Relaxed crystal structures

Lu2SeS2 (Immm), relaxed in HSEsol:
{"group": "Immm", "cell": {"a": 3.902, "b": 5.244, "c": 12.334}, "sites": [["Lu", "4i", 0, 0, 0.1612], ["Se", "2b", 0, 0.5, 0.5], ["S", "4j", 0.5, 0, 0.3065]]}

Sb2SeS2 (Pnma), relaxed in HSEsol:
{"group": "Pnma", "cell": {"a": 11.674, "b": 3.843, "c": 11.176}, "sites": [["Sb", "4c", 0.0309, 0.25, 0.3281], ["Sb", "4c", 0.3541, 0.25, 0.5283], ["S", "4c", 0.0421, 0.25, 0.8764], ["S", "4c", 0.8787, 0.25, 0.5589], ["Se", "4c", 0.2139, 0.25, 0.1908]]}

BaCu2S2 (Pnma), relaxed in HSEsol:
{"group": "Pnma", "cell": {"a": 9.183, "b": 3.993, "c": 10.229}, "sites": [["Ba", "4c", 0.2417, 0.25, 0.3238], ["Cu", "4c", 0.0539, 0.25, 0.6122], ["Cu", "4c", 0.0838, 0.25, 0.0452], ["S", "4c", 0.4803, 0.25, 0.6672], ["S", "4c", 0.3424, 0.25, 0.0399]]}

NbS2Cl2 (C2/m), relaxed in HSEsol:
{"group": "C2/m", "cell": {"a": 6.216, "b": 10.976, "c": 7.21, "beta": 110.15}, "sites": [["Nb", "4g", 0, 0.129, 0], ["S", "4i", 0.1449, 0, 0.2967], ["S", "4i", 0.3414, 0, 0.1283], ["Cl", "8j", 0.2746, 0.2925, 0.2102]]}

NbS2Br2 (C2/m), relaxed in HSEsol:
{"group": "C2/m", "cell": {"a": 6.555, "b": 11.218, "c": 7.277, "beta": 108.58}, "sites": [["Nb", "4g", 0, 0.1258, 0], ["S", "4i", 0.1308, 0, 0.2911], ["S", "4i", 0.3201, 0, 0.1234], ["Br", "8j", 0.2653, 0.2957, 0.2208]]}

NbS2I2 (C2/m), relaxed in HSEsol:
{"group": "C2/m", "cell": {"a": 7.066, "b": 11.569, "c": 7.557, "beta": 107.28}, "sites": [["Nb", "4g", 0, 0.1217, 0], ["S", "4i", 0.1145, 0, 0.2789], ["S", "4i", 0.2946, 0, 0.1185], ["I", "8j", 0.2549, 0.3004, 0.2271]]}
